Relaxed crystal structures

SrCo2NbN3 (P4/nmm), relaxed in r2SCAN:
{"group": "P4/nmm", "origin": 2, "cell": {"a": 3.173, "c": 17.223}, "sites": [["Sr", "2c", 0.25, 0.25, 0.174], ["Co", "2a", 0.75, 0.25, 0], ["Co", "2c", 0.25, 0.25, 0.4719], ["Nb", "2c", 0.25, 0.25, 0.6583], ["N", "2c", 0.25, 0.25, 0.3552], ["N", "2c", 0.25, 0.25, 0.7632], ["N", "2c", 0.25, 0.25, 0.939]]}

SrCo2NbN3 (Cmc21), relaxed in r2SCAN:
{"group": "Cmc2_1", "cell": {"a": 9.414, "b": 7.329, "c": 6.178}, "sites": [["Sr", "4a", 0, 0.5933, 0.277], ["Nb", "4a", 0, 0.1105, 0.1903], ["N", "4a", 0, 0.1214, 0.5196], ["N", "8b", 0.1547, 0.2813, 0.1295], ["Co", "8b", 0.2009, 0.2329, 0.4261]]}

SrCo2NbN3 (P1), relaxed in r2SCAN:
{"group": "P1", "cell": {"a": 5.688, "b": 6.546, "c": 9.693, "alpha": 99.38, "beta": 95.52, "gamma": 90}, "sites": [["Sr", "1a", 0, 0, 0], ["Sr", "1a", 0.0017, 0.5006, 0.9922], ["Sr", "1a", 0.4956, 0.2418, 0.9931], ["Sr", "1a", 0.4981, 0.7382, 0.9978], ["Co", "1a", 0.1824, 0.3134, 0.2422], ["Co", "1a", 0.2257, 0.807, 0.249], ["Co", "1a", 0.4299, 0.1495, 0.4014], ["Co", "1a", 0.4299, 0.5474, 0.4005], ["Co", "1a", 0.6978, 0.0415, 0.2339], ["Co", "1a", 0.7195, 0.555, 0.235], ["Co", "1a", 0.8611, 0.3218, 0.4004], ["Co", "1a", 0.8807, 0.8571, 0.3978], ["Nb", "1a", 0.2687, 0.9037, 0.6915], ["Nb", "1a", 0.2897, 0.4017, 0.6762], ["Nb", "1a", 0.7657, 0.6892, 0.6898], ["Nb", "1a", 0.7936, 0.1847, 0.6781], ["N", "1a", 0.1344, 0.2043, 0.8092], ["N", "1a", 0.1381, 0.7157, 0.8149], ["N", "1a", 0.3574, 0.0494, 0.1996], ["N", "1a", 0.3747, 0.5418, 0.1999], ["N", "1a", 0.4282, 0.6485, 0.5877], ["N", "1a", 0.4378, 0.1411, 0.5908], ["N", "1a", 0.636, 0.9375, 0.8149], ["N", "1a", 0.6379, 0.4473, 0.8095], ["N", "1a", 0.8498, 0.2913, 0.1927], ["N", "1a", 0.878, 0.7931, 0.1952], ["N", "1a", 0.9313, 0.8962, 0.5895], ["N", "1a", 0.9411, 0.404, 0.5897]]}

SrCo2NbN3 (Cmcm), relaxed in r2SCAN:
{"group": "Cmcm", "cell": {"a": 3.772, "b": 29.022, "c": 3.772}, "sites": [["N", "4c", 0, 0.0429, 0.25], ["Co", "4c", 0, 0.9705, 0.25], ["Co", "4c", 0, 0.5306, 0.25], ["Sr", "4c", 0, 0.1288, 0.25], ["N", "4c", 0, 0.3413, 0.25], ["Nb", "4c", 0, 0.2783, 0.25], ["N", "4c", 0, 0.7499, 0.25]]}

SrCo2NbN3 (P4/nmm), relaxed in r2SCAN:
{"group": "P4/nmm", "origin": 2, "cell": {"a": 3.962, "c": 12.073}, "sites": [["Co", "2a", 0.75, 0.25, 0], ["N", "2c", 0.25, 0.25, 0.9873], ["Co", "2c", 0.25, 0.25, 0.1354], ["N", "2c", 0.25, 0.25, 0.2865], ["Nb", "2c", 0.25, 0.25, 0.4407], ["N", "2b", 0.75, 0.25, 0.5], ["Sr", "2c", 0.25, 0.25, 0.7717]]}

SrNbN3 (Immm), relaxed in r2SCAN:
{"group": "Immm", "cell": {"a": 3.684, "b": 4.156, "c": 22.592}, "sites": [["N", "4j", 0, 0.5, 0.526], ["Sr", "4i", 0, 0, 0.1136], ["N", "4i", 0, 0, 0.3615], ["Nb", "4i", 0, 0, 0.2803], ["N", "4j", 0.5, 0, 0.237]]}

SrNbN2 (Pmmn), relaxed in r2SCAN:
{"group": "Pmmn", "origin": 2, "cell": {"a": 3.585, "b": 4.313, "c": 7.832}, "sites": [["Nb", "2a", 0.25, 0.25, 0.418], ["N", "2a", 0.25, 0.25, 0.1741], ["Sr", "2a", 0.25, 0.25, 0.8442], ["N", "2b", 0.25, 0.75, 0.4385]]}

SrCo2NbN3 (Cmmm), relaxed in r2SCAN:
{"group": "Cmmm", "cell": {"a": 3.917, "b": 137.384, "c": 3.936}, "sites": [["N", "4i", 0, 0.004, 0], ["N", "4j", 0, 0.5162, 0.5], ["N", "4j", 0, 0.5243, 0.5], ["Sr", "4j", 0, 0.0401, 0.5], ["N", "4i", 0, 0.5437, 0], ["Nb", "4i", 0, 0.5571, 0], ["N", "4i", 0, 0.062, 0], ["N", "4j", 0, 0.5619, 0.5], ["Nb", "4j", 0, 0.0678, 0.5], ["N", "4j", 0, 0.0806, 0.5], ["Sr", "4i", 0, 0.589, 0], ["N", "4i", 0, 0.1013, 0], ["N", "4j", 0, 0.6012, 0.5], ["Nb", "4j", 0, 0.1045, 0.5], ["Sr", "4i", 0, 0.6164, 0], ["N", "4j", 0, 0.1188, 0.5], ["Sr", "4j", 0, 0.1359, 0.5], ["N", "4i", 0, 0.6392, 0], ["Nb", "4i", 0, 0.6526, 0], ["N", "4i", 0, 0.1577, 0], ["N", "4j", 0, 0.6575, 0.5], ["Nb", "4j", 0, 0.1632, 0.5], ["N", "4j", 0, 0.1763, 0.5], ["Sr", "4i", 0, 0.6822, 0], ["N", "4i", 0, 0.7002, 0], ["Co", "4i", 0, 0.2027, 0], ["Co", "4j", 0, 0.7027, 0.5], ["Co", "4j", 0, 0.2136, 0.5], ["Co", "4i", 0, 0.7142, 0], ["Co", "4i", 0, 0.2242, 0], ["Co", "4j", 0, 0.7242, 0.5], ["Co", "4j", 0, 0.2345, 0.5], ["Co", "4i", 0, 0.7345, 0], ["Co", "4i", 0, 0.2449, 0], ["Co", "4j", 0, 0.7449, 0.5]]}

SrCo2NbN3 (Cmcm), relaxed in r2SCAN:
{"group": "Cmcm", "cell": {"a": 4.104, "b": 23.229, "c": 4.111}, "sites": [["Co", "4c", 0, 0.9747, 0.25], ["Co", "4c", 0, 0.5263, 0.25], ["N", "4c", 0, 0.8971, 0.25], ["N", "4c", 0, 0.6039, 0.25], ["Nb", "4c", 0, 0.1193, 0.25], ["N", "4c", 0, 0.1988, 0.25], ["Sr", "4c", 0, 0.3102, 0.25]]}

SrCo2NbN3 (P21/c), relaxed in r2SCAN:
{"group": "P2_1/c", "cell": {"a": 7.877, "b": 8.438, "c": 5.956, "beta": 102.15}, "sites": [["Sr", "4e", 0.2449, 0.1104, 0.4751], ["Co", "4e", 0.1199, 0.72, 0.7572], ["Co", "4e", 0.1248, 0.0177, 0.9426], ["Nb", "4e", 0.4015, 0.6381, 0.5488], ["N", "4e", 0.0068, 0.6705, 0.4507], ["N", "4e", 0.3462, 0.0886, 0.9173], ["N", "4e", 0.3814, 0.6643, 0.8695]]}
